Relaxed structures from a DFT study of In on Hf's site near the interface of amorphous HfO2 on amorphous InGaZn4O7

They can include metastable forms and reference structures, such as a clean host or a free molecule. Learned potentials proposed many of the starting structures, and made any amorphous part.

A periodic cell (Ga22Hf79In23O314Zn88, charge -1), relaxed in HSE06:
526
Lattice="11 11 0 -11 11 0 0 0 26.5684" pbc="T T T"
O -6.636 8.619 0.149
O 4.38 8.623 0.088
O -0.07 18.129 0.534
O 2.934 6.5 0.64
O -0.076 7.134 0.577
O 2.917 17.495 0.652
In 1.514 2.523 0.815
O -4.248 8.976 0.921
O 6.767 8.976 0.888
O -1.307 9.513 0.896
In 1.466 13.507 0.857
O -1.287 20.519 0.859
Zn 0.183 21.793 1.023
Zn -3.678 7.108 1.123
Zn 0.149 10.79 1.061
Zn -3.667 18.11 1.087
O -4.852 5.548 1.327
O -4.839 16.556 1.318
O 1.325 4.48 1.439
Zn 2.849 8.389 1.391
Zn -5.102 12.797 1.41
Zn 5.895 12.787 1.395
Zn -8.165 8.383 1.45
O 1.848 9.976 1.525
In 7.979 10.517 1.544
O -5.845 10.983 1.543
O 5.142 10.977 1.498
O 1.275 15.471 1.469
O -9.175 9.959 1.622
In -3.037 10.518 1.575
Zn 4.408 6.05 1.942
O -0.106 1.606 1.987
O -0.13 12.583 2.032
Zn 4.401 17.05 1.961
Zn -0.845 7.938 2.201
Zn -7.686 11.066 2.189
Zn 3.315 11.072 2.175
Zn -0.83 18.944 2.165
O -3.182 12.431 2.315
O 7.837 12.433 2.271
Zn -5.472 9.153 2.518
Zn 5.535 9.169 2.47
O -8.356 12.886 2.452
O 2.627 12.878 2.481
O -5.573 14.225 2.603
O 5.428 14.198 2.61
Ga -1.678 2.363 2.735
O -2.1 4.123 2.686
Zn -4.081 4.368 2.703
O -2.089 15.118 2.676
Zn -4.07 15.381 2.688
O -2.578 7.237 2.797
O 4.229 7.833 2.845
Ga -1.692 13.356 2.773
O -2.564 18.24 2.764
O -6.776 7.815 2.883
Zn 1.484 5.174 3.191
Zn 1.483 16.171 3.21
O 3.466 5.438 3.598
O -3.946 9.947 3.58
O 7.049 9.959 3.558
O 3.463 16.422 3.613
Zn 0.998 1.848 3.7
O 0.122 6.491 3.673
Zn 0.993 12.853 3.731
In -7.248 14.225 3.723
In 3.752 14.214 3.734
O 0.123 17.506 3.653
O -0.73 9.159 3.933
O -0.744 20.168 3.914
O -7.006 10.581 4.035
O 3.991 10.592 4.026
In -1.952 5.696 4.133
In -1.936 16.699 4.108
O 1.743 3.533 4.418
Zn 8.209 8.65 4.381
Zn -2.784 8.661 4.435
Zn -5.204 11.234 4.388
Zn 5.791 11.233 4.395
O 1.743 14.535 4.439
O -1.025 1.877 4.477
O -1.027 12.874 4.508
O -3.902 4.875 4.629
Ga 3.646 7.077 4.558
O 2.199 8.354 4.6
O -3.882 15.874 4.611
Ga 3.635 18.052 4.602
O 2.193 19.34 4.609
Zn -0.848 10.935 4.738
Zn 10.137 10.941 4.72
Ga 0.415 7.937 4.782
Ga 0.402 18.952 4.766
O -5.978 13.076 5.032
O -9.719 11.303 5.095
O 1.286 11.307 5.109
O 5.017 13.083 5.057
Ga -8.262 10.024 5.18
Ga 2.745 10.035 5.183
Zn -4.618 14.359 5.47
Zn 6.374 14.366 5.507
O -2.704 18.19 5.648
O -2.71 7.184 5.684
O -5.937 7.387 5.705
O 5.068 7.397 5.672
O -0.938 15.955 5.848
Zn 1.048 4.676 5.9
O -0.953 4.952 5.867
Zn 1.061 15.679 5.922
Zn -1.424 3.049 6.087
Zn -4.462 6.144 6.096
O -2.079 10.418 6.132
O 8.924 10.438 6.135
Zn -1.418 14.061 6.099
Zn -4.458 17.145 6.059
O 2.369 6.078 6.266
O 2.39 17.075 6.293
O -4.967 10.845 6.377
O 6.03 10.858 6.383
O 0.09 7.924 6.582
O 0.084 18.93 6.569
Ga 1.196 1.336 6.654
Zn 5.38 8.988 6.736
Ga 1.203 12.34 6.669
O -3.214 13.419 6.729
O 7.782 13.422 6.747
Zn -5.624 8.983 6.763
Zn -6.316 12.291 6.757
Zn 4.686 12.307 6.787
O 0.47 2.979 6.91
O -7.691 9.495 6.888
O 3.32 9.51 6.891
O 0.478 13.984 6.93
O -5.609 15.521 6.861
O 5.383 15.519 6.911
Ga -3.302 11.507 6.958
Ga 7.699 11.513 6.964
In -1.521 6.561 7.341
In -1.518 17.566 7.306
Zn 3.722 5.28 7.429
Zn -0.802 9.558 7.387
O -8.134 12.114 7.401
O 2.868 12.125 7.427
Zn -0.798 20.564 7.376
Zn 3.724 16.295 7.506
Zn 1.993 7.637 7.552
Zn 1.994 18.642 7.561
O 0.134 0.29 7.732
O 0.153 11.273 7.735
O -3.34 5.519 8.013
O -3.334 16.52 7.959
O 6.368 8.343 8.334
O -4.634 8.335 8.362
In -4.392 14.655 8.396
In 6.598 14.66 8.444
Ga -8.328 10.445 8.472
Ga 2.681 10.445 8.488
O -5.723 13.019 8.466
O 5.258 13.023 8.52
Zn 0.674 3.883 8.706
O -0.287 5.572 8.748
Zn 0.664 14.881 8.73
O -0.301 16.567 8.715
O 2.646 4.12 8.815
O 3.526 6.884 8.813
O -1.585 8.377 8.764
O -3.268 11.26 8.76
O 7.701 11.262 8.773
O -1.595 19.389 8.755
O 1.464 20.078 8.835
O 1.489 9.063 8.852
O 2.633 15.133 8.913
O 3.507 17.885 8.864
Zn -7.653 13.34 9.19
Zn 3.34 13.34 9.237
Zn 4.652 8.349 9.427
Ga 0.263 0.924 9.465
Zn -6.341 8.341 9.47
Ga 0.279 11.903 9.468
In -4.223 6.456 9.635
O -6.796 10.231 9.59
O 4.211 10.236 9.614
Zn 5.746 11.539 9.648
In -4.228 17.456 9.569
Zn -5.281 11.579 9.671
O -0.269 2.604 9.822
In -3.281 9.348 9.804
In 7.718 9.346 9.805
O -8.935 11.761 9.833
O -0.275 13.575 9.816
O 2.077 11.751 9.858
O -5.603 15.889 9.988
O 5.38 15.894 10.042
In -0.026 8.922 10.32
In -0.049 19.951 10.306
In 3.341 5.484 10.374
O -0.843 10.851 10.404
O 10.129 10.885 10.412
Zn -2.726 12.34 10.434
O -3.602 14.114 10.368
O 7.383 14.115 10.418
Ga -0.712 16.925 10.444
Ga -0.692 5.906 10.483
Zn 8.26 12.339 10.477
In 3.333 16.502 10.461
O 6.082 7.976 10.817
O -2.54 6.109 10.899
O -4.922 7.98 10.862
O -2.559 17.119 10.856
O -6.835 13.006 10.979
O 0.52 7.117 11.126
O -4.087 10.975 11.092
O 6.903 10.971 11.119
O 4.1 13.067 11.069
O 0.525 18.125 11.06
Zn -5.4 14.33 11.326
Zn 5.587 14.346 11.384
O -2.062 8.867 11.491
In -7.656 10.941 11.518
O -2.054 19.873 11.49
In 3.345 10.945 11.57
Zn -2.561 15.26 11.605
Zn -2.562 4.26 11.652
O -0.566 15.551 11.682
Zn -0.208 2.635 11.781
O -0.559 4.557 11.753
Zn -0.226 13.621 11.779
O 2.393 4.484 11.916
O -9.401 9.786 11.914
O 3.723 6.88 12.034
O 1.616 9.768 11.952
O 2.312 15.599 12.067
O 3.726 17.913 12.059
Zn 2.063 18.939 12.163
Zn 2.065 7.922 12.275
Zn -1.553 10.609 12.256
Zn 9.42 10.613 12.281
O -1.907 12.586 12.29
O 9.094 12.601 12.322
Zn -8.197 13.61 12.376
Zn 2.746 13.661 12.386
Ga 5.184 7.921 12.5
Zn -2.689 18.383 12.53
Zn -2.661 7.398 12.572
Ga -5.816 7.938 12.58
O -6.272 9.722 12.582
O 4.722 9.685 12.607
O 1.044 1.799 12.947
Zn -4.615 10.775 12.946
Zn 6.357 10.781 12.985
O 1.036 12.808 12.956
O -5.84 14.97 13.12
Zn 0.548 16.457 13.057
Zn 0.371 5.55 13.189
O 5.14 15.023 13.171
Zn 3.47 5.125 13.428
O -4.427 7.036 13.423
O 6.538 7.051 13.399
O -7.248 11.933 13.407
O 3.735 11.873 13.495
O -2.825 15.082 13.518
O -2.833 4.102 13.568
Zn 3.468 16.091 13.637
Zn -9.942 10.844 13.692
Zn 1.072 10.816 13.726
O -4.441 12.599 13.783
O 6.54 12.63 13.798
O -1.423 17.645 13.829
O 1.401 18.117 13.772
O -1.396 6.667 13.905
O 1.422 7.066 13.865
O -0.797 9.954 13.895
Ga -2.719 13.26 13.863
Ga 8.275 13.272 13.895
Zn -4.533 16.077 13.938
O -0.781 20.968 13.917
Zn -4.521 5.096 13.976
O -3.827 9.593 14.301
O 7.234 9.626 14.292
O 2.949 3.149 14.402
Zn -0.166 8.146 14.427
O 2.951 14.178 14.373
Zn -0.261 19.103 14.359
Zn -6.921 10.264 14.598
O -0.071 15.236 14.583
O -0.123 4.234 14.663
O -6.473 8.197 14.714
Zn 4.012 10.188 14.678
Hf -6.184 13.243 14.65
Hf 4.797 13.229 14.691
Hf 1.111 2.658 14.95
O 4.513 8.208 14.876
O 2.128 9.612 14.93
O -8.803 9.72 14.879
Hf 1.133 13.668 14.969
O 3.229 5.672 15.217
O -1.68 12.525 15.191
O 9.332 12.555 15.216
Hf -1.729 16.23 15.285
Hf -1.76 5.253 15.373
Hf -2.242 10.314 15.401
Hf 8.789 10.318 15.442
O 3.086 16.752 15.444
Hf 2.585 18.718 15.413
Hf -4.49 7.864 15.541
Hf 6.554 7.869 15.51
O -3.715 16.885 15.521
O -3.766 5.902 15.618
Hf 2.618 7.578 15.646
O -10.017 11.832 15.589
O 1.018 11.834 15.578
O -6.237 11.697 15.999
O 4.753 11.732 16.047
O -5.865 14.766 16.013
O -2.543 8.342 16.133
O 5.064 14.781 16.053
O -2.477 19.343 16.113
O -2.851 3.765 16.241
O -2.822 14.753 16.197
O 0.657 18.938 16.155
O 0.663 7.871 16.254
O -3.467 11.469 16.549
O -0.732 9.955 16.624
O 7.557 11.487 16.563
O -0.723 20.986 16.737
O 1.765 3.33 16.761
O 1.809 14.318 16.789
Hf 3.376 4.626 16.946
Hf -9.675 10.277 16.894
Hf 1.337 10.273 16.892
O -5.639 6.595 17.031
O 5.635 6.68 17.035
O -5.134 9.125 17.03
O 5.935 9.192 16.989
O -1.225 17 17.044
O -1.252 6.02 17.13
Hf 3.35 15.644 17.138
O -8.072 8.796 17.161
O 2.975 9.008 17.224
Hf -2.295 13.088 17.23
Hf 8.715 13.098 17.254
Hf -4.383 15.794 17.338
Hf -4.442 4.729 17.386
Hf -0.899 8.011 17.517
Hf -0.838 18.965 17.522
O 3.044 6.521 17.565
Hf -5.164 11.101 17.658
Hf 5.848 11.129 17.668
O -0.778 14.5 18.045
O -0.802 3.55 18.118
Hf 4.558 8.027 18.1
O -9.108 11.739 18.093
O 1.931 11.735 18.094
Hf -6.533 7.967 18.189
O -0.867 1.061 18.323
O -0.866 12.027 18.286
O -3.755 13.935 18.337
O 7.194 13.874 18.331
O 2.944 17.259 18.324
O -6.16 15.436 18.42
Hf 0.885 2.379 18.506
Hf 0.885 13.314 18.511
O 4.844 15.28 18.514
O 0.339 9.383 18.665
O 0.495 20.255 18.689
O -3.365 5.841 18.751
O -3.289 16.863 18.752
O -2.275 8.705 18.939
O -2.208 19.679 18.934
O -6.301 9.946 18.979
O 4.803 9.92 18.989
O -3.52 11.343 19.009
O 7.471 11.332 19.022
O 2.315 3.908 19.116
Hf -1.495 5.166 19.215
O 5.064 12.521 19.243
O -5.907 12.565 19.176
O 2.275 14.83 19.193
Hf -1.426 16.103 19.162
O 0.143 17.637 19.156
O 0.098 6.826 19.286
Hf -1.659 10.631 19.577
Hf 9.305 10.644 19.581
O 5.596 7.423 19.804
O -5.407 7.47 19.854
Hf -6.812 14.364 20.02
Hf 4.127 14.239 20.1
Hf 1.789 16.708 20.051
In 1.677 5.618 20.224
Hf 7.646 7.654 20.242
Hf -3.384 7.742 20.313
Hf -3.8 13.04 20.312
Hf 7.142 13.016 20.323
O -2.456 3.665 20.402
Hf 1.058 8.735 20.374
O -2.356 14.637 20.406
O 0.552 2.128 20.517
O 2.726 7.52 20.547
Hf -6.649 11.095 20.544
O 0.613 12.982 20.515
Hf 1.143 19.968 20.511
O 2.38 10.277 20.589
O -8.61 10.503 20.623
Hf 4.336 10.973 20.569
O 2.7 18.613 20.628
O -0.071 15.654 20.754
O -0.242 4.708 20.864
O -2.038 12.135 20.86
O 8.922 12.16 20.866
O -2.043 17.393 20.937
O -2.126 6.444 20.997
O -0.175 21.447 21.043
O -0.15 10.316 21.064
O -7.677 12.828 21.096
O 5.823 14.422 21.14
O -5.107 14.49 21.074
O 3.284 12.659 21.186
O 3.497 15.995 21.183
O 3.53 4.962 21.277
O -2.697 9.546 21.305
O 8.318 9.536 21.285
O -4.869 11.582 21.443
O 6.127 11.524 21.45
Hf -1.101 2.8 21.597
Hf 4.645 7.352 21.642
Hf -0.986 13.739 21.568
Hf -6.351 7.447 21.683
Hf 1.547 11.688 21.841
Hf -9.429 11.95 21.846
O 4.715 9.419 21.863
O -6.329 9.508 21.874
O -0.087 19.001 22.033
O 6.701 7.949 22.111
O -0.056 7.954 22.072
O -4.347 8.036 22.187
O 1.354 16.963 22.303
Hf -0.818 16.883 22.446
Hf -0.879 5.93 22.532
O 1.322 5.881 22.459
O -5.299 5.922 22.638
O 5.706 5.9 22.67
Hf 6.617 9.991 22.654
Hf -4.465 10.085 22.724
O -3.214 13.528 22.69
O 7.805 13.569 22.693
Hf 9.882 9.901 22.841
O 1.627 3.101 22.906
O -9.453 9.693 22.925
Hf -1.155 9.853 22.85
O -0.185 12.156 22.948
O -0.175 1.147 23.013
O 1.587 9.718 23.026
O 1.693 14.284 22.984
Hf -4.508 15.077 22.97
Hf 6.476 15.1 22.981
Hf 2.905 15.714 23.131
Hf 2.836 4.567 23.157
O -0.744 14.938 23.205
O -0.778 3.944 23.279
O 3.533 7.351 23.36
O -2.761 16.49 23.436
O 3.513 18.285 23.354
O -2.797 5.492 23.481
Hf 1.504 7.692 23.49
Hf 1.469 18.705 23.463
O -2.753 10.867 23.589
O 8.255 10.905 23.551
O -6.422 14.472 23.629
O -8.441 11.896 23.675
O 4.564 14.523 23.65
O -2.167 8.224 23.771
O 2.322 12.003 23.784
O -2.204 19.308 23.785
Hf -3.944 7.107 24.102
Hf 7.084 7.086 24.075
O -5.301 11.603 24.249
O 5.679 11.654 24.262
Hf 0.389 2.511 24.539
O -0.072 6.727 24.542
O -4.987 8.917 24.515
O 6.055 8.921 24.463
Hf 0.503 13.48 24.493
O -0.091 17.735 24.469
Hf -3.263 12.52 24.648
Hf 7.682 12.51 24.631
O -0.27 9.678 24.75
O -0.219 20.671 24.722
O 2.449 5.667 24.859
Hf -9.163 10.458 24.895
Hf -6.939 12.868 24.855
Hf 4.014 12.901 24.854
Zn -1.905 15.157 24.89
O 2.399 16.715 24.859
Zn -1.958 4.165 24.956
Hf 1.802 10.434 24.997
O -3.859 14.579 24.977
O 7.106 14.582 24.981
O -1.487 13.104 25.115
O -1.545 2.114 25.181
O 2.152 19.472 25.246
O -5.451 6.14 25.257
O 5.583 6.14 25.262
O 2.094 8.411 25.308
Hf 3.887 7.162 25.439
O 2.328 2.914 25.493
Hf -7.142 7.185 25.469
O 2.341 13.925 25.599
Hf -1.184 19.115 25.628
Hf -1.181 8.108 25.665
O -0.066 15.124 25.737
O -0.085 4.145 25.786
O -7.378 11.039 25.806
O 3.624 11.031 25.75
O -2.852 7.028 25.918
O -2.826 17.998 25.892
O 0.819 0.883 26.001
Hf 5.529 10.198 26.031
Hf -5.479 10.19 26.092
O 0.791 11.882 26.056
O -3.766 11.419 26.334
O 7.238 11.403 26.312
Zn -5.121 15.416 26.263
Zn 5.841 15.416 26.269
Hf 1.065 5.675 26.397
O -5.954 13.635 26.403
O 5.026 13.629 26.399
Hf 1.05 16.634 26.408
